Relaxed structures from a DFT study of Ir (Fm-3m); in tension along [221]

They can include metastable forms, forms that only their symmetry keeps from distorting, and reference structures, such as a clean host or a free molecule. Many lattices were held, and may come from another functional.

The crystal (Ir), relaxed in r2SCAN with its tensile strain held at 1% and its other strains free:
{"group": "C2/m", "cell": {"a": 4.7, "b": 2.714, "c": 2.742, "beta": 125.29}, "sites": [["Ir", "2a", 0, 0, 0]]}

The crystal (Ir), relaxed in r2SCAN with its tensile strain held at 2.5% and its other strains free:
{"group": "C2/m", "cell": {"a": 4.691, "b": 2.708, "c": 2.779, "beta": 125.36}, "sites": [["Ir", "2a", 0, 0, 0]]}

The crystal (Ir), relaxed in r2SCAN with its tensile strain held at 5% and its other strains free:
{"group": "C2/m", "cell": {"a": 4.68, "b": 2.7, "c": 2.844, "beta": 125.61}, "sites": [["Ir", "2a", 0, 0, 0]]}

The crystal (Ir), relaxed in r2SCAN with its tensile strain held at 7.5% and its other strains free:
{"group": "C2/m", "cell": {"a": 4.674, "b": 2.691, "c": 2.912, "beta": 126.1}, "sites": [["Ir", "2a", 0, 0, 0]]}

The crystal (Ir), relaxed in r2SCAN with its tensile strain held at 12.5% and its other strains free:
{"group": "C2/m", "cell": {"a": 4.681, "b": 2.668, "c": 3.072, "beta": 128.53}, "sites": [["Ir", "2a", 0, 0, 0]]}

The crystal (Ir), relaxed in r2SCAN with its tensile strain held at 8.75% and its other strains free:
{"group": "C2/m", "cell": {"a": 4.673, "b": 2.686, "c": 2.949, "beta": 126.53}, "sites": [["Ir", "2a", 0, 0, 0]]}

The crystal (Ir), relaxed in r2SCAN with its tensile strain held at 11.25% and its other strains free:
{"group": "C2/m", "cell": {"a": 4.675, "b": 2.675, "c": 3.027, "beta": 127.62}, "sites": [["Ir", "2a", 0, 0, 0]]}

The crystal (Ir), relaxed in r2SCAN with its tensile strain held at 10% and its other strains free:
{"group": "C2/m", "cell": {"a": 4.673, "b": 2.68, "c": 2.987, "beta": 127.02}, "sites": [["Ir", "2a", 0, 0, 0]]}

The crystal (Ir), relaxed in PBEsol with its tensile strain held at 1% and its other strains free:
{"group": "C2/m", "cell": {"a": 4.683, "b": 2.704, "c": 2.732, "beta": 125.29}, "sites": [["Ir", "2a", 0, 0, 0]]}

The crystal (Ir), relaxed in PBEsol with its tensile strain held at 2.5% and its other strains free:
{"group": "C2/m", "cell": {"a": 4.674, "b": 2.699, "c": 2.77, "beta": 125.37}, "sites": [["Ir", "2a", 0, 0, 0]]}

The crystal (Ir), relaxed in PBEsol with its tensile strain held at 5% and its other strains free:
{"group": "C2/m", "cell": {"a": 4.663, "b": 2.691, "c": 2.834, "beta": 125.64}, "sites": [["Ir", "2a", 0, 0, 0]]}

The crystal (Ir), relaxed in PBEsol with its tensile strain held at 7.5% and its other strains free:
{"group": "C2/m", "cell": {"a": 4.655, "b": 2.682, "c": 2.902, "beta": 126.13}, "sites": [["Ir", "2a", 0, 0, 0]]}

The crystal (Ir), relaxed in PBEsol with its tensile strain held at 10% and its other strains free:
{"group": "C2/m", "cell": {"a": 4.653, "b": 2.672, "c": 2.976, "beta": 126.98}, "sites": [["Ir", "2a", 0, 0, 0]]}

The crystal (Ir), relaxed in PBEsol with its tensile strain held at 12.5% and its other strains free:
{"group": "C2/m", "cell": {"a": 4.659, "b": 2.661, "c": 3.061, "beta": 128.57}, "sites": [["Ir", "2a", 0, 0, 0]]}

The crystal (Ir), relaxed in PBEsol with its tensile strain held at 8.75% and its other strains free:
{"group": "C2/m", "cell": {"a": 4.654, "b": 2.677, "c": 2.938, "beta": 126.53}, "sites": [["Ir", "2a", 0, 0, 0]]}

The crystal (Ir), relaxed in PBEsol with its tensile strain held at 11.25% and its other strains free:
{"group": "C2/m", "cell": {"a": 4.654, "b": 2.667, "c": 3.015, "beta": 127.55}, "sites": [["Ir", "2a", 0, 0, 0]]}

The crystal (Ir), relaxed in PBEsol with its tensile strain held at 11.87% and its other strains free:
{"group": "C2/m", "cell": {"a": 4.655, "b": 2.664, "c": 3.036, "beta": 127.93}, "sites": [["Ir", "2a", 0, 0, 0]]}

The crystal (Ir), relaxed in PBEsol with its tensile strain held at 10.65% and its other strains free:
{"group": "C2/m", "cell": {"a": 4.653, "b": 2.67, "c": 2.996, "beta": 127.29}, "sites": [["Ir", "2a", 0, 0, 0]]}

The crystal (Ir), relaxed in RPBE with its tensile strain held at 1% and its other strains free:
{"group": "C2/m", "cell": {"a": 4.751, "b": 2.744, "c": 2.772, "beta": 125.29}, "sites": [["Ir", "2a", 0, 0, 0]]}

The crystal (Ir), relaxed in RPBE with its tensile strain held at 2.5% and its other strains free:
{"group": "C2/m", "cell": {"a": 4.742, "b": 2.738, "c": 2.81, "beta": 125.36}, "sites": [["Ir", "2a", 0, 0, 0]]}

The crystal (Ir), relaxed in RPBE with its tensile strain held at 5% and its other strains free:
{"group": "C2/m", "cell": {"a": 4.732, "b": 2.729, "c": 2.875, "beta": 125.62}, "sites": [["Ir", "2a", 0, 0, 0]]}

The crystal (Ir), relaxed in RPBE with its tensile strain held at 7.5% and its other strains free:
{"group": "C2/m", "cell": {"a": 4.725, "b": 2.721, "c": 2.944, "beta": 126.11}, "sites": [["Ir", "2a", 0, 0, 0]]}

The crystal (Ir), relaxed in RPBE with its tensile strain held at 12.5% and its other strains free:
{"group": "C2/m", "cell": {"a": 4.731, "b": 2.699, "c": 3.106, "beta": 128.56}, "sites": [["Ir", "2a", 0, 0, 0]]}

The crystal (Ir), relaxed in RPBE with its tensile strain held at 8.75% and its other strains free:
{"group": "C2/m", "cell": {"a": 4.724, "b": 2.716, "c": 2.981, "beta": 126.51}, "sites": [["Ir", "2a", 0, 0, 0]]}

The crystal (Ir), relaxed in RPBE with its tensile strain held at 11.25% and its other strains free:
{"group": "C2/m", "cell": {"a": 4.725, "b": 2.705, "c": 3.059, "beta": 127.55}, "sites": [["Ir", "2a", 0, 0, 0]]}

The crystal (Ir), relaxed in RPBE with its tensile strain held at 10% and its other strains free:
{"group": "C2/m", "cell": {"a": 4.724, "b": 2.711, "c": 3.019, "beta": 126.98}, "sites": [["Ir", "2a", 0, 0, 0]]}
